Relaxed structures from a DFT study of SiHI2 adsorbed on Si-terminated CoSi2(111) precovered with 6.3 I per nm²

They can include metastable forms and reference structures, such as a clean host or a free molecule. Learned potentials proposed many of the starting structures, and made any amorphous part.

A slab (Co36HI9Si73), relaxed in rev-vdW-DF2 with the first 54 atoms held:
119
Lattice="11.3475 0 0 -5.6737 9.8272 0 0 0 27.5" pbc="T T F"
Si 0 2.184 6
Si 3.783 2.184 6
Si 7.565 2.184 6
Si -1.891 5.46 6
Si 1.891 5.46 6
Si 5.674 5.46 6
Si -3.782 8.735 6
Si 0 8.735 6
Si 3.783 8.735 6
Co 1.891 1.092 6.772
Co 5.674 1.092 6.772
Co 9.456 1.092 6.772
Co 0 4.368 6.772
Co 3.783 4.368 6.772
Co 7.565 4.368 6.772
Co -1.891 7.643 6.772
Co 1.891 7.643 6.772
Co 5.674 7.643 6.772
Si 0 0 7.544
Si 3.783 0 7.544
Si 7.565 0 7.544
Si -1.891 3.276 7.544
Si 1.891 3.276 7.544
Si 5.674 3.276 7.544
Si -3.783 6.552 7.544
Si 0 6.552 7.544
Si 3.783 6.552 7.544
Si 1.891 1.092 9.088
Si 5.674 1.092 9.088
Si 9.456 1.092 9.088
Si 0 4.368 9.088
Si 3.783 4.368 9.088
Si 7.565 4.368 9.088
Si -1.891 7.643 9.088
Si 1.891 7.643 9.088
Si 5.674 7.643 9.088
Co 0 0 9.861
Co 3.783 0 9.861
Co 7.565 0 9.861
Co -1.891 3.276 9.861
Co 1.891 3.276 9.861
Co 5.674 3.276 9.861
Co -3.783 6.552 9.861
Co 0 6.552 9.861
Co 3.783 6.552 9.861
Si 0 2.184 10.633
Si 3.783 2.184 10.633
Si 7.565 2.184 10.633
Si -1.891 5.46 10.633
Si 1.891 5.46 10.633
Si 5.674 5.46 10.633
Si -3.782 8.735 10.633
Si 0 8.735 10.633
Si 3.783 8.735 10.633
Si 1.898 3.283 12.173
Si 5.67 3.291 12.166
Si 9.445 3.285 12.172
Si 3.779 6.541 12.173
Si 7.562 6.543 12.174
Si -0.008 6.557 12.18
Si -1.898 9.823 12.18
Si 1.885 9.823 12.176
Si 5.67 9.823 12.173
Co 0.003 2.197 12.927
Co 3.795 2.188 12.947
Co 7.543 2.19 12.947
Co 3.783 8.715 12.947
Co -1.896 5.461 12.98
Co 1.886 5.459 12.967
Co 5.674 5.463 12.983
Co -3.789 8.72 12.951
Co -0.009 8.743 12.973
Si 9.453 1.092 13.635
Si 1.886 1.089 13.663
Si 5.668 1.095 13.729
Si -0.006 4.366 13.716
Si 3.777 4.368 13.708
Si 7.561 4.364 13.722
Si -1.903 7.65 13.729
Si 1.884 7.648 13.715
Si 5.669 7.65 13.727
Si -0.011 2.166 15.205
Si 3.777 2.178 15.21
Si 7.56 2.177 15.211
Si -1.889 5.438 15.248
Si 1.879 5.445 15.233
Si 5.678 5.458 15.246
Si -3.848 8.763 15.239
Si -0.026 8.772 15.249
Si 3.81 8.751 15.226
Co 9.444 1.092 15.918
Co 1.857 1.095 15.968
Co 5.636 1.112 16.131
Co -0.031 4.389 16.083
Co 3.746 4.384 16.071
Co 7.549 4.361 16.104
Co -1.948 7.681 16.074
Co 1.837 7.675 16.054
Co 5.631 7.678 16.112
Si -0.032 6.58 16.539
Si 3.748 6.569 16.51
Si 7.543 6.556 16.52
Si 7.625 0.046 16.583
Si 3.673 0.063 16.595
Si 1.874 3.209 16.569
Si 9.466 3.187 16.582
Si 5.654 3.287 16.552
Si -0.062 0.113 16.853
I 0.615 4.14 18.649
I 2.544 7.441 18.611
I 6.26 0.775 18.715
I 4.312 3.959 18.668
I 8.189 3.979 18.705
I 6.308 7.235 18.666
I -1.322 7.393 18.676
Si -0.148 0.579 19.269
H -0.803 1.902 19.456
I 2.178 0.83 20.219
I 4.342 9.272 21.219

A slab (Co36HI9Si73), relaxed in rev-vdW-DF2 with the first 54 atoms held:
119
Lattice="11.3475 0 0 -5.6737 9.8272 0 0 0 27.5" pbc="T T F"
Si 0 2.184 6
Si 3.783 2.184 6
Si 7.565 2.184 6
Si -1.891 5.46 6
Si 1.891 5.46 6
Si 5.674 5.46 6
Si -3.782 8.735 6
Si 0 8.735 6
Si 3.783 8.735 6
Co 1.891 1.092 6.772
Co 5.674 1.092 6.772
Co 9.456 1.092 6.772
Co 0 4.368 6.772
Co 3.783 4.368 6.772
Co 7.565 4.368 6.772
Co -1.891 7.643 6.772
Co 1.891 7.643 6.772
Co 5.674 7.643 6.772
Si 0 0 7.544
Si 3.783 0 7.544
Si 7.565 0 7.544
Si -1.891 3.276 7.544
Si 1.891 3.276 7.544
Si 5.674 3.276 7.544
Si -3.783 6.552 7.544
Si 0 6.552 7.544
Si 3.783 6.552 7.544
Si 1.891 1.092 9.088
Si 5.674 1.092 9.088
Si 9.456 1.092 9.088
Si 0 4.368 9.088
Si 3.783 4.368 9.088
Si 7.565 4.368 9.088
Si -1.891 7.643 9.088
Si 1.891 7.643 9.088
Si 5.674 7.643 9.088
Co 0 0 9.861
Co 3.783 0 9.861
Co 7.565 0 9.861
Co -1.891 3.276 9.861
Co 1.891 3.276 9.861
Co 5.674 3.276 9.861
Co -3.783 6.552 9.861
Co 0 6.552 9.861
Co 3.783 6.552 9.861
Si 0 2.184 10.633
Si 3.783 2.184 10.633
Si 7.565 2.184 10.633
Si -1.891 5.46 10.633
Si 1.891 5.46 10.633
Si 5.674 5.46 10.633
Si -3.782 8.735 10.633
Si 0 8.735 10.633
Si 3.783 8.735 10.633
Si 0.005 0.009 12.173
Si 3.778 0.019 12.159
Si 7.535 0.008 12.169
Si -1.896 3.293 12.176
Si 1.873 3.284 12.17
Si 5.661 3.265 12.164
Si -0.015 6.554 12.167
Si 3.764 6.553 12.167
Si 7.556 6.555 12.166
Co 5.663 5.442 12.932
Co 3.759 8.748 12.929
Co -0.004 2.19 12.981
Co 3.764 2.192 12.966
Co 7.557 2.193 12.966
Co -1.908 5.482 12.999
Co 1.874 5.467 12.966
Co -3.754 8.741 12.976
Co -0.029 8.734 12.985
Si 5.665 7.647 13.609
Si 1.883 1.094 13.725
Si 5.655 1.103 13.698
Si 9.446 1.096 13.696
Si -0.017 4.377 13.72
Si 3.762 4.375 13.705
Si 7.549 4.377 13.711
Si -1.896 7.645 13.738
Si 1.877 7.654 13.695
Si 0.005 2.164 15.245
Si 3.759 2.193 15.229
Si 7.562 2.189 15.22
Si 1.876 5.488 15.23
Si 5.657 5.456 15.188
Si -0.043 8.744 15.249
Si 3.784 8.735 15.183
Si -1.957 5.507 15.28
Si -3.738 8.718 15.256
Co 5.673 7.643 15.881
Co 5.62 1.129 16.05
Co 1.869 1.108 16.104
Co 9.442 1.088 16.064
Co -0.067 4.412 16.065
Co 3.722 4.408 16.07
Co 7.498 4.4 16.094
Co 1.853 7.678 16.051
Co -1.921 7.643 16.414
Si 7.548 0.023 16.498
Si 1.851 3.306 16.541
Si 5.622 3.297 16.524
Si 9.424 3.272 16.512
Si 3.773 0.005 16.647
Si -0.018 6.585 16.571
Si 3.834 6.613 16.554
Si 5.678 9.742 16.556
Si 7.429 6.598 16.688
I 6.192 0.665 18.589
I 8.113 3.801 18.645
Si -1.995 7.268 18.648
I 10.085 0.623 18.691
I 2.454 0.878 18.716
I 0.539 4.086 18.68
I 4.429 4.151 18.671
I 2.429 7.301 18.671
H -1.633 5.885 19.048
I 6.917 7.165 19.631
I -0.973 8.185 20.828

A slab (Co36HI9Si73), relaxed in rev-vdW-DF2 with the first 54 atoms held:
119
Lattice="11.3475 0 0 -5.6737 9.8272 0 0 0 27.5" pbc="T T F"
Si 0 2.184 6
Si 3.783 2.184 6
Si 7.565 2.184 6
Si -1.891 5.46 6
Si 1.891 5.46 6
Si 5.674 5.46 6
Si -3.782 8.735 6
Si 0 8.735 6
Si 3.783 8.735 6
Co 1.891 1.092 6.772
Co 5.674 1.092 6.772
Co 9.456 1.092 6.772
Co 0 4.368 6.772
Co 3.783 4.368 6.772
Co 7.565 4.368 6.772
Co -1.891 7.643 6.772
Co 1.891 7.643 6.772
Co 5.674 7.643 6.772
Si 0 0 7.544
Si 3.783 0 7.544
Si 7.565 0 7.544
Si -1.891 3.276 7.544
Si 1.891 3.276 7.544
Si 5.674 3.276 7.544
Si -3.783 6.552 7.544
Si 0 6.552 7.544
Si 3.783 6.552 7.544
Si 1.891 1.092 9.088
Si 5.674 1.092 9.088
Si 9.456 1.092 9.088
Si 0 4.368 9.088
Si 3.783 4.368 9.088
Si 7.565 4.368 9.088
Si -1.891 7.643 9.088
Si 1.891 7.643 9.088
Si 5.674 7.643 9.088
Co 0 0 9.861
Co 3.783 0 9.861
Co 7.565 0 9.861
Co -1.891 3.276 9.861
Co 1.891 3.276 9.861
Co 5.674 3.276 9.861
Co -3.783 6.552 9.861
Co 0 6.552 9.861
Co 3.783 6.552 9.861
Si 0 2.184 10.633
Si 3.783 2.184 10.633
Si 7.565 2.184 10.633
Si -1.891 5.46 10.633
Si 1.891 5.46 10.633
Si 5.674 5.46 10.633
Si -3.782 8.735 10.633
Si 0 8.735 10.633
Si 3.783 8.735 10.633
Si 3.78 0.007 12.167
Si 7.554 0.005 12.161
Si 11.339 0.002 12.16
Si 1.871 3.276 12.174
Si 5.689 3.28 12.17
Si 9.433 3.291 12.157
Si 7.554 6.54 12.165
Si -0.004 6.559 12.172
Si 3.779 6.568 12.175
Co 3.791 2.195 12.94
Co -3.791 8.72 12.927
Co -0.049 2.184 12.974
Co 7.572 2.178 13.013
Co -1.901 5.465 12.971
Co 1.887 5.462 12.96
Co 5.669 5.464 12.979
Co -0.009 8.75 12.965
Co 3.781 8.761 12.99
Si 1.879 1.094 13.621
Si 5.664 1.1 13.722
Si 9.438 1.089 13.724
Si -0.011 4.371 13.701
Si 3.775 4.37 13.704
Si 7.558 4.372 13.718
Si -1.9 7.651 13.702
Si 1.884 7.653 13.691
Si 5.664 7.651 13.709
Si 3.748 2.183 15.197
Si 1.861 5.433 15.22
Si -1.921 5.461 15.231
Si 5.645 5.458 15.239
Si -3.811 8.735 15.181
Si -0.032 8.769 15.226
Si -0.093 2.16 15.256
Si 7.569 2.173 15.286
Si 3.806 8.799 15.273
Co 1.847 1.095 15.898
Co -0.006 4.385 16.047
Co 1.915 7.678 16.006
Co 5.672 1.11 16.111
Co 3.771 4.367 16.088
Co 7.58 4.387 16.085
Co -1.89 7.684 16.057
Co 5.696 7.685 16.08
Co 9.446 1.066 16.488
Si 1.85 3.198 16.55
Si 5.66 3.291 16.544
Si -3.786 6.573 16.534
Si -0.009 6.582 16.489
Si 3.775 6.56 16.497
Si 7.55 0.005 16.613
Si 3.674 0.052 16.567
Si 9.447 3.272 16.642
Si 0.093 0.05 16.691
I -0.577 4.296 18.638
I 1.228 7.441 18.586
I 4.954 7.352 18.635
I 4.987 0.804 18.697
I 3.099 4.011 18.677
I 6.946 3.991 18.695
I -2.64 7.474 18.666
Si 9.54 1.053 18.782
H 9.197 2.324 19.461
I 0.596 0.806 19.773
I 2.684 9.702 20.792

A slab (Co36HI9Si73), relaxed in rev-vdW-DF2 with the first 54 atoms held:
119
Lattice="11.3475 0 0 -5.6737 9.8272 0 0 0 27.5" pbc="T T F"
Si 0 2.184 6
Si 3.783 2.184 6
Si 7.565 2.184 6
Si -1.891 5.46 6
Si 1.891 5.46 6
Si 5.674 5.46 6
Si -3.782 8.735 6
Si 0 8.735 6
Si 3.783 8.735 6
Co 1.891 1.092 6.772
Co 5.674 1.092 6.772
Co 9.456 1.092 6.772
Co 0 4.368 6.772
Co 3.783 4.368 6.772
Co 7.565 4.368 6.772
Co -1.891 7.643 6.772
Co 1.891 7.643 6.772
Co 5.674 7.643 6.772
Si 0 0 7.544
Si 3.783 0 7.544
Si 7.565 0 7.544
Si -1.891 3.276 7.544
Si 1.891 3.276 7.544
Si 5.674 3.276 7.544
Si -3.783 6.552 7.544
Si 0 6.552 7.544
Si 3.783 6.552 7.544
Si 1.891 1.092 9.088
Si 5.674 1.092 9.088
Si 9.456 1.092 9.088
Si 0 4.368 9.088
Si 3.783 4.368 9.088
Si 7.565 4.368 9.088
Si -1.891 7.643 9.088
Si 1.891 7.643 9.088
Si 5.674 7.643 9.088
Co 0 0 9.861
Co 3.783 0 9.861
Co 7.565 0 9.861
Co -1.891 3.276 9.861
Co 1.891 3.276 9.861
Co 5.674 3.276 9.861
Co -3.783 6.552 9.861
Co 0 6.552 9.861
Co 3.783 6.552 9.861
Si 0 2.184 10.633
Si 3.783 2.184 10.633
Si 7.565 2.184 10.633
Si -1.891 5.46 10.633
Si 1.891 5.46 10.633
Si 5.674 5.46 10.633
Si -3.782 8.735 10.633
Si 0 8.735 10.633
Si 3.783 8.735 10.633
Si 0.003 0.003 12.18
Si 3.775 0 12.18
Si -1.887 3.282 12.172
Si 1.899 3.282 12.175
Si 5.663 3.28 12.171
Si 3.764 6.545 12.168
Si -3.778 6.56 12.175
Si 0.002 6.564 12.172
Si 1.885 9.816 12.173
Co 0.014 2.196 12.948
Co 7.559 2.175 12.923
Co 5.66 5.476 12.938
Co 3.782 8.721 12.946
Co 3.782 2.183 12.976
Co -1.873 5.471 12.952
Co 1.877 5.46 12.98
Co -3.788 8.735 12.98
Co -0.005 8.738 12.981
Si 7.563 4.37 13.636
Si 1.882 1.095 13.728
Si 5.677 1.096 13.717
Si 9.458 1.097 13.659
Si -0.015 4.366 13.735
Si 3.781 4.376 13.704
Si -1.898 7.644 13.731
Si 1.886 7.647 13.715
Si 5.668 7.646 13.725
Si -0.054 2.221 15.233
Si 3.809 2.185 15.24
Si 7.583 2.203 15.196
Si -1.898 5.424 15.236
Si 1.872 5.46 15.241
Si 5.676 5.472 15.2
Si 3.783 8.742 15.209
Si -3.819 8.734 15.259
Si 0.005 8.747 15.252
Co 7.553 4.377 15.92
Co 9.444 1.119 15.965
Co 1.84 1.114 16.074
Co 5.655 1.113 16.083
Co -0.082 4.372 16.128
Co 3.764 4.396 16.061
Co -1.941 7.663 16.078
Co 1.851 7.663 16.087
Co 5.633 7.663 16.121
Si 3.761 0.015 16.547
Si 1.877 3.288 16.486
Si -0.038 6.558 16.542
Si 3.759 6.566 16.543
Si 7.623 0.048 16.566
Si 11.243 0.06 16.591
Si 5.744 3.32 16.562
Si 7.548 6.475 16.591
Si 9.265 3.233 16.905
I 0.756 4.012 18.64
I 4.4 4.092 18.621
I 2.47 0.74 18.68
I 6.365 0.897 18.663
I -1.338 7.209 18.691
I 6.242 7.341 18.706
I 2.526 7.45 18.676
Si 9.048 3.252 19.416
H -1.48 4.339 20.034
I 10.001 1.126 20.383
I 7.129 3.79 21

A slab (Co36HI9Si73), relaxed in rev-vdW-DF2 with the first 54 atoms held:
119
Lattice="11.3475 0 0 -5.6737 9.8272 0 0 0 27.5" pbc="T T F"
Si 0 2.184 6
Si 3.783 2.184 6
Si 7.565 2.184 6
Si -1.891 5.46 6
Si 1.891 5.46 6
Si 5.674 5.46 6
Si -3.782 8.735 6
Si 0 8.735 6
Si 3.783 8.735 6
Co 1.891 1.092 6.772
Co 5.674 1.092 6.772
Co 9.456 1.092 6.772
Co 0 4.368 6.772
Co 3.783 4.368 6.772
Co 7.565 4.368 6.772
Co -1.891 7.643 6.772
Co 1.891 7.643 6.772
Co 5.674 7.643 6.772
Si 0 0 7.544
Si 3.783 0 7.544
Si 7.565 0 7.544
Si -1.891 3.276 7.544
Si 1.891 3.276 7.544
Si 5.674 3.276 7.544
Si -3.783 6.552 7.544
Si 0 6.552 7.544
Si 3.783 6.552 7.544
Si 1.891 1.092 9.088
Si 5.674 1.092 9.088
Si 9.456 1.092 9.088
Si 0 4.368 9.088
Si 3.783 4.368 9.088
Si 7.565 4.368 9.088
Si -1.891 7.643 9.088
Si 1.891 7.643 9.088
Si 5.674 7.643 9.088
Co 0 0 9.861
Co 3.783 0 9.861
Co 7.565 0 9.861
Co -1.891 3.276 9.861
Co 1.891 3.276 9.861
Co 5.674 3.276 9.861
Co -3.783 6.552 9.861
Co 0 6.552 9.861
Co 3.783 6.552 9.861
Si 0 2.184 10.633
Si 3.783 2.184 10.633
Si 7.565 2.184 10.633
Si -1.891 5.46 10.633
Si 1.891 5.46 10.633
Si 5.674 5.46 10.633
Si -3.782 8.735 10.633
Si 0 8.735 10.633
Si 3.783 8.735 10.633
Si 3.783 0.002 12.179
Si 1.902 3.271 12.174
Si 5.659 3.262 12.175
Si 9.446 3.261 12.167
Si 0.023 6.579 12.163
Si 3.786 6.572 12.163
Si 7.542 6.562 12.166
Si 1.877 9.808 12.176
Si 5.676 9.806 12.178
Co -0.003 2.161 12.944
Co -1.889 5.488 12.89
Co 3.779 2.178 12.997
Co 7.546 2.154 12.957
Co 1.926 5.477 12.952
Co 5.645 5.462 12.958
Co -3.777 8.722 12.996
Co -0.009 8.74 13.013
Co 3.777 8.739 12.99
Si 0.002 4.377 13.565
Si 7.561 4.368 13.587
Si 1.892 1.085 13.723
Si 9.441 1.097 13.722
Si -1.894 7.637 13.735
Si 5.665 7.635 13.729
Si 1.886 7.65 13.737
Si 5.659 1.097 13.773
Si 3.785 4.352 13.751
Si -1.9 5.463 15.141
Si -0.035 2.172 15.207
Si 7.526 2.188 15.245
Si 5.638 5.419 15.24
Si 1.913 5.457 15.206
Si 3.786 2.199 15.286
Si -3.786 8.691 15.27
Si -0.047 8.721 15.289
Si 3.745 8.737 15.258
Co 0.004 4.374 15.818
Co 7.585 4.368 15.839
Co 1.907 1.087 16.058
Co 9.464 1.136 16.099
Co 5.681 7.649 16.086
Co 1.885 7.663 16.138
Co 5.665 1.143 16.174
Co 3.804 4.365 16.166
Co -1.901 7.57 16.218
Si 11.333 0.009 16.523
Si 1.797 3.296 16.519
Si 7.552 0.036 16.583
Si -1.884 3.395 16.562
Si 7.522 6.443 16.589
Si 0.007 6.451 16.553
Si 3.778 6.55 16.584
Si -1.92 9.762 16.611
Si 5.823 3.392 16.827
H 7.707 6.223 18.306
Si -2.117 6.875 18.341
I 4.951 0.74 18.691
I 1.202 0.791 18.654
I 8.801 0.912 18.698
I 2.906 4.051 18.68
I 1.265 7.373 18.716
I 5.057 7.353 18.698
I -1.315 4.53 19.251
I 6.383 3.865 19.39
I -2.429 7.848 20.644

A slab (Co36I7Si72), relaxed in rev-vdW-DF2 with the first 54 atoms held:
115
Lattice="11.3475 0 0 -5.6737 9.8272 0 0 0 27.5" pbc="T T F"
Si 0 2.184 6
Si 3.783 2.184 6
Si 7.565 2.184 6
Si -1.891 5.46 6
Si 1.891 5.46 6
Si 5.674 5.46 6
Si -3.782 8.735 6
Si 0 8.735 6
Si 3.783 8.735 6
Co 1.891 1.092 6.772
Co 5.674 1.092 6.772
Co 9.456 1.092 6.772
Co 0 4.368 6.772
Co 3.783 4.368 6.772
Co 7.565 4.368 6.772
Co -1.891 7.643 6.772
Co 1.891 7.643 6.772
Co 5.674 7.643 6.772
Si 0 0 7.544
Si 3.783 0 7.544
Si 7.565 0 7.544
Si -1.891 3.276 7.544
Si 1.891 3.276 7.544
Si 5.674 3.276 7.544
Si -3.783 6.552 7.544
Si 0 6.552 7.544
Si 3.783 6.552 7.544
Si 1.891 1.092 9.088
Si 5.674 1.092 9.088
Si 9.456 1.092 9.088
Si 0 4.368 9.088
Si 3.783 4.368 9.088
Si 7.565 4.368 9.088
Si -1.891 7.643 9.088
Si 1.891 7.643 9.088
Si 5.674 7.643 9.088
Co 0 0 9.861
Co 3.783 0 9.861
Co 7.565 0 9.861
Co -1.891 3.276 9.861
Co 1.891 3.276 9.861
Co 5.674 3.276 9.861
Co -3.783 6.552 9.861
Co 0 6.552 9.861
Co 3.783 6.552 9.861
Si 0 2.184 10.633
Si 3.783 2.184 10.633
Si 7.565 2.184 10.633
Si -1.891 5.46 10.633
Si 1.891 5.46 10.633
Si 5.674 5.46 10.633
Si -3.782 8.735 10.633
Si 0 8.735 10.633
Si 3.783 8.735 10.633
Si 7.55 0.004 12.177
Si 11.338 0 12.174
Si 1.896 3.291 12.17
Si 5.673 3.291 12.166
Si 9.44 3.29 12.17
Si 3.77 6.539 12.173
Si 7.562 6.537 12.174
Si -0.013 6.557 12.177
Si -1.893 9.825 12.177
Co -0.002 2.205 12.917
Co 3.795 2.194 12.943
Co -3.789 8.72 12.937
Co 3.77 8.722 12.939
Co 7.549 2.199 12.957
Co -1.897 5.457 12.994
Co 1.878 5.462 12.989
Co 5.669 5.458 12.987
Co -0.01 8.741 12.982
Si 1.888 1.093 13.641
Si 5.671 1.098 13.723
Si 9.452 1.096 13.652
Si -0.01 4.37 13.73
Si 3.771 4.371 13.717
Si 7.557 4.372 13.741
Si -1.903 7.646 13.727
Si 1.876 7.649 13.724
Si 5.662 7.646 13.7
Si -0.005 2.197 15.171
Si 3.785 2.185 15.202
Si 7.567 2.188 15.222
Si -3.826 8.746 15.202
Si 3.78 8.747 15.204
Si -1.894 5.433 15.268
Si 1.871 5.441 15.261
Si 5.668 5.458 15.254
Si -0.024 8.764 15.259
Co 1.876 1.09 15.946
Co 9.458 1.093 15.959
Co 5.647 1.119 16.108
Co -0.034 4.362 16.131
Co 3.732 4.379 16.089
Co 7.534 4.386 16.144
Co -1.949 7.671 16.085
Co 1.839 7.676 16.08
Co 5.622 7.671 16.064
Si 3.751 6.57 16.523
Si 7.622 0.045 16.591
Si -0.021 0.095 16.593
Si 3.687 0.056 16.568
Si 1.876 3.191 16.579
Si 9.45 3.189 16.622
Si 5.644 3.288 16.558
Si -0.032 6.558 16.555
Si 7.521 6.585 16.552
I 6.23 0.766 18.709
I 0.526 3.79 18.724
I 4.311 3.99 18.689
I 8.125 4.026 18.731
I -1.311 7.332 18.695
I 2.527 7.365 18.675
I 6.281 7.631 18.685
